Relaxed structures: I-42d CuGaSe2(101) on Fd-3m Si(100)

3 cells of CuGaSe2(101) on 7 of Si(100), with [010] along [001]; the film is strained by +2.4% and −2.9% in the plane and +0.8% along its normal. The learned potential PET-MAD placed the film on the substrate, for up to three pairs of terminations. DFT then relaxed up to 6 Å on each side of the interface, with the rest of the substrate held and the rest of the film rigid, and the same atoms of each slab alone.

The interface (30 Cu, 30 Ga, 14 H, 60 Se and 119 Si atoms), relaxed in r2SCAN+rVV10:
253
Lattice="3.8403 3.8403 0 -15.3612 11.5209 0 0 0 64" pbc="T T F"
H -1.918 1.659 7.753
H -5.758 5.5 7.753
H -1.918 5.5 7.753
H -9.598 9.34 7.753
H -5.758 9.34 7.753
H -13.438 13.18 7.753
H -9.598 13.18 7.753
H -1.926 3.691 8.902
H 1.915 3.691 8.902
H -9.606 7.531 8.902
H -5.766 7.531 8.902
H -1.926 7.531 8.902
H -13.447 11.371 8.902
H -9.606 11.371 8.902
Si -1.92 2.223 9.126
Si 1.92 2.223 9.126
Si -5.761 6.063 9.126
Si -1.92 6.063 9.126
Si -9.601 9.904 9.126
Si -5.761 9.904 9.126
Si -9.601 13.744 9.126
Si -0.001 1.896 10.417
Si -3.842 5.736 10.417
Si -0.001 5.736 10.417
Si -11.522 9.576 10.417
Si -7.682 9.576 10.417
Si -3.842 9.576 10.417
Si -11.522 13.416 10.417
Si -3.84 3.818 11.774
Si 0 3.818 11.774
Si -7.68 7.658 11.774
Si -3.84 7.658 11.774
Si -11.521 11.498 11.774
Si -7.68 11.499 11.774
Si -11.521 15.339 11.774
Si -1.921 3.842 13.13
Si 1.92 3.842 13.13
Si -9.601 7.683 13.13
Si -5.761 7.683 13.13
Si -1.921 7.683 13.13
Si -13.441 11.523 13.13
Si -9.601 11.523 13.13
Si -1.92 1.92 14.485
Si 1.92 1.92 14.485
Si -5.76 5.76 14.485
Si -1.92 5.76 14.485
Si -9.601 9.601 14.485
Si -5.76 9.601 14.485
Si -9.601 13.441 14.485
Si 0 1.92 15.842
Si -7.681 5.76 15.842
Si -3.84 5.76 15.842
Si 0 5.76 15.842
Si -11.521 9.601 15.842
Si -7.681 9.601 15.842
Si -11.521 13.441 15.842
Si 0 0 17.2
Si -3.84 3.84 17.2
Si 0 3.84 17.2
Si -7.681 7.681 17.2
Si -3.84 7.681 17.2
Si -11.521 11.521 17.2
Si -7.681 11.521 17.2
Si -1.92 3.84 18.558
Si 1.92 3.84 18.558
Si -9.601 7.681 18.558
Si -5.76 7.681 18.558
Si -1.92 7.681 18.558
Si -13.441 11.521 18.558
Si -9.601 11.521 18.558
Si -1.92 1.92 19.916
Si 1.92 1.92 19.916
Si -5.76 5.76 19.916
Si -1.92 5.76 19.916
Si -9.601 9.601 19.916
Si -5.76 9.601 19.916
Si -9.601 13.441 19.916
Si 0 1.92 21.273
Si -7.681 5.76 21.273
Si -3.84 5.76 21.273
Si 0 5.76 21.273
Si -11.521 9.601 21.273
Si -7.681 9.601 21.273
Si -11.521 13.441 21.273
Si 0 0 22.631
Si -3.84 3.84 22.631
Si 0 3.84 22.631
Si -7.681 7.681 22.631
Si -3.84 7.681 22.631
Si -11.521 11.521 22.631
Si -7.681 11.521 22.631
Si -1.92 3.84 23.989
Si 1.92 3.84 23.989
Si -9.601 7.681 23.989
Si -5.76 7.681 23.989
Si -1.92 7.681 23.989
Si -13.441 11.521 23.989
Si -9.601 11.521 23.989
Si -1.92 1.92 25.346
Si 1.92 1.92 25.346
Si -5.76 5.76 25.346
Si -1.92 5.76 25.346
Si -9.601 9.601 25.346
Si -5.76 9.601 25.346
Si -9.601 13.441 25.346
Si -11.526 13.436 26.617
Si -3.826 5.708 26.741
Si -7.688 5.781 26.714
Si 0.016 5.781 26.745
Si -11.532 9.579 26.725
Si -7.68 9.607 26.652
Si -0.001 1.938 26.753
Si -3.833 7.672 28.027
Si -7.72 7.753 28.038
Si -11.56 11.572 27.981
Si -11.57 15.278 27.998
Si 0.056 3.888 28.146
Si -7.712 11.457 28.062
Si -3.757 3.811 28.213
Si -13.487 11.472 29.282
Si -5.784 7.669 29.357
Si -1.949 7.678 29.427
Si -9.643 7.789 29.407
Si -9.693 11.457 29.362
Si 1.996 3.805 29.506
Si -1.766 3.788 29.627
Si -8.938 13.416 30.404
Si -5.382 9.642 30.541
Si 1.371 1.778 30.621
Si -5.814 5.801 30.725
Si -10.426 9.623 30.729
Si -1.043 1.689 30.956
Si -2.135 5.967 31.048
Cu -10.076 11.802 31.776
Cu -1.837 3.683 31.956
Cu -7.667 6.033 32.117
Cu -4.065 5.748 32.302
Se -4.201 3.299 32.372
Se -12.466 12.967 32.422
Se -6.24 10.3 32.641
Cu 2.234 4.348 32.861
Cu -10.315 9.216 32.937
Se -8.915 12.849 33.644
Se -0.09 3.876 33.669
Se -6.227 6.457 33.897
Ga -13.244 11.41 34.138
Ga -6.778 8.756 34.431
Ga -0.543 6.098 34.495
Se 3.623 3.991 34.858
Se -2.892 6.469 34.897
Se -9.114 9.167 34.981
Ga -0.544 2.427 35.57
Ga -3.134 8.764 35.645
Ga -9.53 11.5 35.58
Se -11.874 11.799 36.156
Se -2.859 2.863 36.25
Se -5.398 9.311 36.313
Cu -3.258 5.159 36.847
Cu -9.657 7.761 36.839
Cu -12.198 14.101 36.788
Se 0.869 3.005 37.464
Se -5.531 5.565 37.464
Se -8.091 11.966 37.464
Cu 0.445 5.286 38.092
Cu -5.956 7.846 38.092
Cu -12.356 10.406 38.092
Se -1.846 5.681 38.705
Se -8.247 8.242 38.705
Se -10.807 14.642 38.705
Ga 0.309 1.591 39.351
Ga -2.251 7.992 39.351
Ga -8.652 10.552 39.351
Se -2.014 1.958 39.98
Se -4.574 8.358 39.98
Se -10.975 10.919 39.98
Ga -2.38 4.281 40.606
Ga -8.781 6.841 40.606
Ga -11.341 13.242 40.606
Se 1.711 2.12 41.252
Se -4.689 4.68 41.252
Se -7.249 11.081 41.252
Cu 1.318 4.412 41.868
Cu -5.082 6.973 41.868
Cu -11.483 9.533 41.868
Se -0.961 4.836 42.492
Se -7.362 7.396 42.492
Se -9.922 13.796 42.492
Cu -1.386 7.117 43.119
Cu -7.787 9.677 43.119
Cu -14.187 12.237 43.119
Se -1.117 1.112 43.733
Se -3.677 7.512 43.733
Se -10.078 10.072 43.733
Ga -1.522 3.422 44.379
Ga -7.923 5.982 44.379
Ga -10.483 12.383 44.379
Se -3.845 3.788 45.008
Se -6.405 10.189 45.008
Se -12.806 12.749 45.008
Ga 2.189 3.551 45.634
Ga -4.211 6.112 45.634
Ga -10.611 8.672 45.634
Se -0.119 3.951 46.28
Se -6.52 6.511 46.28
Se -9.08 12.911 46.28
Cu -0.512 6.243 46.896
Cu -6.913 8.803 46.896
Cu -13.313 11.364 46.896
Se -0.232 0.266 47.52
Se -2.792 6.666 47.52
Se -9.193 9.226 47.52
Cu -0.657 2.547 48.147
Cu -3.217 8.947 48.147
Cu -9.617 11.508 48.147
Se -2.948 2.942 48.761
Se -5.508 9.343 48.761
Se -11.908 11.903 48.761
Ga -3.353 5.253 49.406
Ga -9.753 7.813 49.406
Ga -12.313 14.213 49.406
Se 0.725 3.059 50.036
Se -5.676 5.619 50.036
Se -8.236 12.02 50.036
Ga 0.359 5.382 50.662
Ga -6.042 7.942 50.662
Ga -12.442 10.502 50.662
Se -1.944 5.761 51.305
Se -8.344 8.321 51.305
Se -10.904 14.722 51.305
Cu 0.179 1.644 51.914
Cu -2.382 8.044 51.914
Cu -8.782 10.605 51.914
Se -2.086 2.091 52.553
Se -4.646 8.492 52.553
Se -11.047 11.052 52.553
Cu -2.342 4.407 53.265
Cu -8.742 6.967 53.265
Cu -11.302 13.368 53.265
Se 1.7 2.232 53.673
Se -4.7 4.793 53.673
Se -7.261 11.193 53.673
Ga 1.196 4.525 54.478
Ga -5.205 7.085 54.478
Ga -11.605 9.645 54.478
Ga -1.818 6.989 55.078
Ga -8.218 9.549 55.078
Ga -14.619 12.109 55.078
Se -1.077 4.763 55.27
Se -7.478 7.324 55.27
Se -10.038 13.724 55.27
Se -1.16 1.143 56.276
Se -3.72 7.544 56.276
Se -10.121 10.104 56.276

The strained slab of I-42d CuGaSe2(101) alone (30 Cu, 30 Ga and 60 Se atoms), relaxed in r2SCAN+rVV10:
120
Lattice="3.8403 3.8403 0 -15.3612 11.5209 0 0 0 38.4" pbc="T T F"
Se -4.102 3.522 7.131
Se -6.662 9.922 7.131
Se -13.063 12.483 7.132
Cu -1.973 3.745 7.779
Cu -8.373 6.305 7.779
Cu -10.933 12.706 7.779
Cu 2.4 2.89 8.416
Cu -4 5.45 8.415
Cu -10.401 8.011 8.415
Se 0.093 3.857 8.703
Se -6.307 6.418 8.703
Se -8.867 12.818 8.703
Ga -0.37 6.229 9.233
Ga -6.77 8.789 9.233
Ga -13.171 11.349 9.233
Se -0.136 0.127 10
Se -2.696 6.528 10
Se -9.097 9.088 10
Ga -0.565 2.458 10.588
Ga -3.126 8.858 10.588
Ga -9.526 11.418 10.588
Se -2.868 2.839 11.229
Se -5.428 9.239 11.229
Se -11.829 11.8 11.229
Cu -3.245 5.117 11.851
Cu -9.646 7.678 11.851
Cu -12.206 14.078 11.851
Se 0.878 2.983 12.464
Se -5.523 5.543 12.464
Se -8.083 11.944 12.464
Cu 0.453 5.264 13.092
Cu -5.947 7.825 13.092
Cu -12.348 10.385 13.092
Se -1.838 5.66 13.705
Se -8.238 8.22 13.705
Se -10.798 14.62 13.705
Ga 0.317 1.569 14.351
Ga -2.243 7.97 14.351
Ga -8.643 10.53 14.351
Se -2.006 1.936 14.98
Se -4.566 8.336 14.98
Se -10.966 10.897 14.98
Ga -2.372 4.259 15.607
Ga -8.772 6.819 15.607
Ga -11.332 13.22 15.607
Se 1.72 2.098 16.253
Se -4.68 4.659 16.253
Se -7.241 11.059 16.253
Cu 1.327 4.391 16.868
Cu -5.074 6.951 16.868
Cu -11.474 9.511 16.868
Se -0.953 4.814 17.492
Se -7.353 7.374 17.492
Se -9.913 13.774 17.492
Cu -1.377 7.095 18.119
Cu -7.778 9.655 18.119
Cu -14.178 12.215 18.119
Se -1.108 1.09 18.733
Se -3.668 7.49 18.733
Se -10.069 10.051 18.733
Ga -1.513 3.4 19.379
Ga -7.914 5.96 19.379
Ga -10.474 12.361 19.379
Se -3.836 3.767 20.008
Se -6.396 10.167 20.008
Se -12.797 12.727 20.008
Ga 2.198 3.53 20.634
Ga -4.202 6.09 20.634
Ga -10.603 8.65 20.634
Se -0.111 3.929 21.28
Se -6.511 6.489 21.28
Se -9.071 12.89 21.28
Cu -0.504 6.221 21.896
Cu -6.904 8.781 21.896
Cu -13.305 11.342 21.896
Se -0.223 0.244 22.52
Se -2.783 6.644 22.52
Se -9.184 9.205 22.52
Cu -0.648 2.525 23.147
Cu -3.208 8.926 23.147
Cu -9.608 11.486 23.147
Se -2.939 2.921 23.761
Se -5.499 9.321 23.761
Se -11.899 11.881 23.761
Ga -3.344 5.231 24.407
Ga -9.745 7.791 24.407
Ga -12.305 14.191 24.407
Se 0.734 3.037 25.036
Se -5.667 5.597 25.036
Se -8.227 11.998 25.036
Ga 0.367 5.36 25.662
Ga -6.033 7.92 25.662
Ga -12.434 10.48 25.662
Se -1.935 5.739 26.305
Se -8.335 8.3 26.305
Se -10.896 14.7 26.305
Cu 0.187 1.622 26.914
Cu -2.373 8.023 26.914
Cu -8.773 10.583 26.914
Se -2.077 2.069 27.553
Se -4.638 8.47 27.553
Se -11.038 11.03 27.553
Cu -2.333 4.385 28.266
Cu -8.733 6.946 28.266
Cu -11.294 13.346 28.266
Se 1.709 2.211 28.674
Se -4.692 4.771 28.674
Se -7.252 11.171 28.674
Ga 1.204 4.503 29.478
Ga -5.196 7.063 29.478
Ga -11.597 9.624 29.478
Ga -1.809 6.967 30.078
Ga -8.209 9.527 30.078
Ga -14.61 12.087 30.078
Se -1.068 4.742 30.27
Se -7.469 7.302 30.27
Se -10.029 13.702 30.27
Se -1.151 1.122 31.276
Se -3.711 7.522 31.276
Se -10.112 10.082 31.276

The interface (30 Cu, 30 Ga, 14 H, 60 Se and 119 Si atoms), relaxed in r2SCAN+rVV10:
253
Lattice="3.8403 3.8403 0 -15.3612 11.5209 0 0 0 64" pbc="T T F"
H -1.918 1.659 7.731
H -5.758 5.5 7.731
H -1.918 5.5 7.731
H -9.598 9.34 7.731
H -5.758 9.34 7.731
H -13.438 13.18 7.731
H -9.598 13.18 7.731
H -1.926 3.691 8.881
H 1.915 3.691 8.881
H -9.606 7.531 8.881
H -5.766 7.531 8.881
H -1.926 7.531 8.881
H -13.447 11.371 8.881
H -9.606 11.371 8.881
Si -1.92 2.223 9.105
Si 1.92 2.223 9.105
Si -5.761 6.063 9.105
Si -1.92 6.063 9.105
Si -9.601 9.904 9.105
Si -5.761 9.904 9.105
Si -9.601 13.744 9.105
Si -0.001 1.896 10.396
Si -3.842 5.736 10.396
Si -0.001 5.736 10.396
Si -11.522 9.576 10.396
Si -7.682 9.576 10.396
Si -3.842 9.576 10.396
Si -11.522 13.416 10.396
Si -3.84 3.818 11.752
Si 0 3.818 11.752
Si -7.68 7.658 11.752
Si -3.84 7.658 11.752
Si -11.521 11.498 11.752
Si -7.68 11.499 11.752
Si -11.521 15.339 11.752
Si -1.921 3.842 13.108
Si 1.92 3.842 13.108
Si -9.601 7.683 13.108
Si -5.761 7.683 13.108
Si -1.921 7.683 13.108
Si -13.441 11.523 13.108
Si -9.601 11.523 13.108
Si -1.92 1.92 14.463
Si 1.92 1.92 14.463
Si -5.76 5.76 14.463
Si -1.92 5.76 14.463
Si -9.601 9.601 14.463
Si -5.76 9.601 14.463
Si -9.601 13.441 14.463
Si 0 1.92 15.821
Si -7.681 5.76 15.821
Si -3.84 5.76 15.821
Si 0 5.76 15.821
Si -11.521 9.601 15.821
Si -7.681 9.601 15.821
Si -11.521 13.441 15.821
Si 0 0 17.178
Si -3.84 3.84 17.178
Si 0 3.84 17.178
Si -7.681 7.681 17.178
Si -3.84 7.681 17.178
Si -11.521 11.521 17.178
Si -7.681 11.521 17.178
Si -1.92 3.84 18.536
Si 1.92 3.84 18.536
Si -9.601 7.681 18.536
Si -5.76 7.681 18.536
Si -1.92 7.681 18.536
Si -13.441 11.521 18.536
Si -9.601 11.521 18.536
Si -1.92 1.92 19.894
Si 1.92 1.92 19.894
Si -5.76 5.76 19.894
Si -1.92 5.76 19.894
Si -9.601 9.601 19.894
Si -5.76 9.601 19.894
Si -9.601 13.441 19.894
Si 0 1.92 21.252
Si -7.681 5.76 21.252
Si -3.84 5.76 21.252
Si 0 5.76 21.252
Si -11.521 9.601 21.252
Si -7.681 9.601 21.252
Si -11.521 13.441 21.252
Si 0 0 22.609
Si -3.84 3.84 22.609
Si 0 3.84 22.609
Si -7.681 7.681 22.609
Si -3.84 7.681 22.609
Si -11.521 11.521 22.609
Si -7.681 11.521 22.609
Si -1.92 3.84 23.967
Si 1.92 3.84 23.967
Si -9.601 7.681 23.967
Si -5.76 7.681 23.967
Si -1.92 7.681 23.967
Si -13.441 11.521 23.967
Si -9.601 11.521 23.967
Si -1.92 1.92 25.325
Si 1.92 1.92 25.325
Si -5.76 5.76 25.325
Si -1.92 5.76 25.325
Si -9.601 9.601 25.325
Si -5.76 9.601 25.325
Si -9.601 13.441 25.325
Si 0 5.759 26.597
Si -3.841 9.553 26.607
Si -0.011 1.913 26.702
Si -3.839 5.742 26.71
Si -7.678 9.602 26.729
Si -11.527 9.658 26.734
Si -11.509 13.385 26.705
Si -3.871 3.757 27.997
Si 3.786 3.787 28.029
Si 0.019 3.912 27.975
Si -7.685 7.562 27.97
Si -3.818 7.706 28.031
Si -7.688 11.577 28.082
Si -11.466 11.541 28.223
Si -1.919 3.863 29.259
Si -5.772 7.569 29.315
Si 1.863 3.831 29.433
Si -9.557 7.653 29.37
Si -1.908 7.668 29.422
Si -13.545 11.594 29.416
Si -9.471 11.514 29.655
Si -1.336 1.98 30.523
Si -2.592 5.722 30.542
Si -6.362 9.48 30.489
Si -5.006 5.721 30.565
Si 1.078 1.963 30.671
Si -8.786 9.427 30.794
Si -9.627 13.645 30.882
Se -11.59 10.931 32.143
Se -2.781 2.474 32.3
Se -4.865 9.397 32.282
Ga -11.413 13.423 32.496
Ga -2.625 4.975 32.792
Ga -9.233 8.058 32.816
Se 1.524 2.455 33.071
Se -5.104 5.353 33.203
Se -7.729 11.503 33.383
Ga -5.524 7.68 33.967
Ga 0.92 4.685 34.129
Ga -12.04 9.836 34.221
Se -10.495 14.129 34.691
Se -1.381 5.338 34.782
Se -7.772 7.939 34.768
Cu 0.836 1.152 35.043
Cu -1.754 7.69 35.118
Cu -8.162 10.211 35.311
Se -4.026 8.025 35.846
Se -1.411 1.599 35.884
Se -10.467 10.567 35.906
Cu -8.299 6.419 36.529
Cu -1.941 3.832 36.559
Cu -10.949 12.8 36.615
Se -4.228 4.282 37.08
Se -6.731 10.69 37.145
Se -13.239 13.224 37.067
Ga 1.819 4.024 37.764
Ga -4.581 6.584 37.764
Ga -10.982 9.144 37.764
Se -0.503 4.39 38.393
Se -6.904 6.95 38.393
Se -9.464 13.351 38.393
Ga -0.87 6.713 39.019
Ga -7.27 9.274 39.019
Ga -13.671 11.834 39.019
Se -0.618 0.712 39.665
Se -3.178 7.113 39.665
Se -9.579 9.673 39.665
Cu -1.011 3.005 40.281
Cu -7.412 5.565 40.281
Cu -9.972 11.965 40.281
Se -3.291 3.428 40.905
Se -5.851 9.828 40.905
Se -12.252 12.389 40.905
Cu 2.685 3.149 41.532
Cu -3.715 5.709 41.532
Cu -10.116 8.269 41.532
Se 0.394 3.544 42.146
Se -6.007 6.104 42.146
Se -8.567 12.505 42.146
Ga -0.011 5.854 42.791
Ga -6.412 8.415 42.791
Ga -12.812 10.975 42.791
Se -2.334 6.221 43.42
Se -8.735 8.781 43.42
Se -11.295 15.182 43.42
Ga -0.14 2.144 44.047
Ga -2.7 8.544 44.047
Ga -9.101 11.104 44.047
Se -2.449 2.543 44.693
Se -5.009 8.943 44.693
Se -11.409 11.504 44.693
Cu -2.842 4.835 45.309
Cu -9.242 7.396 45.309
Cu -11.802 13.796 45.309
Se 1.279 2.698 45.932
Se -5.122 5.258 45.932
Se -7.682 11.659 45.932
Cu 0.854 4.979 46.56
Cu -5.546 7.54 46.56
Cu -11.947 10.1 46.56
Se -1.437 5.375 47.173
Se -7.837 7.935 47.173
Se -10.397 14.335 47.173
Ga 0.718 1.284 47.819
Ga -1.842 7.685 47.819
Ga -8.242 10.245 47.819
Se -1.604 1.651 48.448
Se -4.165 8.052 48.448
Se -10.565 10.612 48.448
Ga -1.971 3.974 49.074
Ga -8.371 6.534 49.074
Ga -10.931 12.935 49.074
Se -4.279 4.374 49.721
Se -6.84 10.774 49.721
Se -13.24 13.334 49.721
Cu 1.728 4.106 50.336
Cu -4.672 6.666 50.336
Cu -11.073 9.226 50.336
Se -0.552 4.529 50.96
Se -6.952 7.089 50.96
Se -9.512 13.49 50.96
Cu -0.985 6.801 51.577
Cu -7.385 9.361 51.577
Cu -13.786 11.921 51.577
Se -0.7 0.785 52.204
Se -3.26 7.186 52.204
Se -9.66 9.746 52.204
Ga -1.071 3.089 52.84
Ga -7.472 5.649 52.84
Ga -10.032 12.05 52.84
Se -3.405 3.504 53.422
Se -5.965 9.905 53.422
Se -12.365 12.465 53.422
Ga 2.684 3.268 54.193
Ga -3.717 5.828 54.193
Ga -10.118 8.389 54.193
Se 0.318 3.756 54.713
Se -6.083 6.316 54.713
Se -8.643 12.716 54.713
Cu -0.673 6.055 55.012
Cu -7.074 8.615 55.012
Cu -13.474 11.175 55.012
Cu 0.195 1.678 55.602
Cu -2.365 8.078 55.602
Cu -8.765 10.638 55.602
Se -2.6 5.962 56.299
Se -9 8.522 56.299
Se -11.56 14.922 56.299

The strained slab of I-42d CuGaSe2(101) alone (30 Cu, 30 Ga and 60 Se atoms), relaxed in r2SCAN+rVV10:
120
Lattice="3.8403 3.8403 0 -15.3612 11.5209 0 0 0 38.4" pbc="T T F"
Se -2.431 2.44 7.129
Se -4.99 8.839 7.13
Se -11.387 11.399 7.128
Se 1.191 2.52 8.126
Se -5.212 5.082 8.126
Se -7.771 11.482 8.126
Ga -2.984 4.344 8.328
Ga -5.544 10.743 8.325
Ga -11.943 13.301 8.326
Ga 0.949 4.791 8.924
Ga -5.452 7.351 8.924
Ga -11.853 9.913 8.921
Se -1.341 5.3 9.733
Se -7.743 7.86 9.732
Se -10.302 14.26 9.732
Cu 0.839 1.262 10.132
Cu -1.723 7.663 10.133
Cu -8.126 10.221 10.133
Se -1.479 1.51 10.844
Se -4.04 7.911 10.845
Se -10.442 10.471 10.844
Cu -1.926 3.772 11.489
Cu -8.328 6.333 11.491
Cu -10.887 12.734 11.49
Se -4.207 4.212 12.094
Se -6.768 10.613 12.093
Se -13.168 13.173 12.094
Ga 1.813 3.954 12.737
Ga -4.587 6.514 12.737
Ga -10.988 9.074 12.737
Se -0.509 4.321 13.366
Se -6.91 6.881 13.366
Se -9.47 13.281 13.366
Ga -0.876 6.644 13.992
Ga -7.276 9.204 13.992
Ga -13.677 11.764 13.992
Se -0.624 0.643 14.639
Se -3.184 7.043 14.639
Se -9.585 9.603 14.639
Cu -1.017 2.935 15.254
Cu -3.577 9.335 15.254
Cu -9.978 11.896 15.254
Se -3.297 3.358 15.878
Se -5.857 9.759 15.878
Se -12.258 12.319 15.878
Cu 2.679 3.079 16.505
Cu -3.722 5.639 16.505
Cu -10.122 8.2 16.505
Se 0.388 3.474 17.119
Se -6.013 6.035 17.119
Se -8.573 12.435 17.119
Ga -0.017 5.785 17.765
Ga -6.418 8.345 17.765
Ga -12.818 10.905 17.765
Se -2.34 6.151 18.394
Se -8.741 8.711 18.394
Se -11.301 15.112 18.394
Ga -0.146 2.074 19.02
Ga -2.706 8.474 19.02
Ga -9.107 11.034 19.02
Se -2.455 2.473 19.666
Se -5.015 8.874 19.666
Se -11.415 11.434 19.666
Cu -2.848 4.766 20.282
Cu -9.248 7.326 20.282
Cu -11.809 13.726 20.282
Se 1.273 2.629 20.906
Se -5.128 5.189 20.906
Se -7.688 11.589 20.906
Cu 0.848 4.91 21.533
Cu -5.552 7.47 21.533
Cu -11.953 10.03 21.533
Se -1.443 5.305 22.147
Se -7.843 7.865 22.147
Se -10.404 14.266 22.147
Ga 0.712 1.215 22.792
Ga -1.848 7.615 22.792
Ga -8.248 10.175 22.792
Se -1.611 1.581 23.422
Se -4.171 7.982 23.422
Se -10.571 10.542 23.422
Ga -1.977 3.904 24.048
Ga -8.377 6.465 24.048
Ga -10.937 12.865 24.048
Se -4.285 4.304 24.694
Se -6.846 10.704 24.694
Se -13.246 13.265 24.694
Cu 1.722 4.036 25.31
Cu -4.678 6.596 25.31
Cu -11.079 9.156 25.31
Se -0.558 4.459 25.933
Se -6.958 7.019 25.933
Se -9.518 13.42 25.933
Cu -0.991 6.731 26.55
Cu -7.391 9.291 26.55
Cu -13.792 11.851 26.55
Se -0.706 0.716 27.177
Se -3.266 7.116 27.177
Se -9.666 9.676 27.177
Ga -1.078 3.019 27.814
Ga -3.638 9.42 27.814
Ga -10.038 11.98 27.814
Se -3.411 3.434 28.395
Se -5.971 9.835 28.395
Se -12.371 12.395 28.395
Ga 2.677 3.198 29.166
Ga -3.723 5.759 29.166
Ga -10.124 8.319 29.166
Se 0.312 3.686 29.686
Se -6.089 6.246 29.686
Se -8.649 12.646 29.686
Cu -0.679 5.985 29.985
Cu -7.08 8.546 29.985
Cu -13.48 11.106 29.985
Cu 0.189 1.608 30.575
Cu -2.371 8.008 30.575
Cu -8.771 10.569 30.575
Se -2.606 5.892 31.272
Se -9.006 8.452 31.272
Se -11.567 14.853 31.272
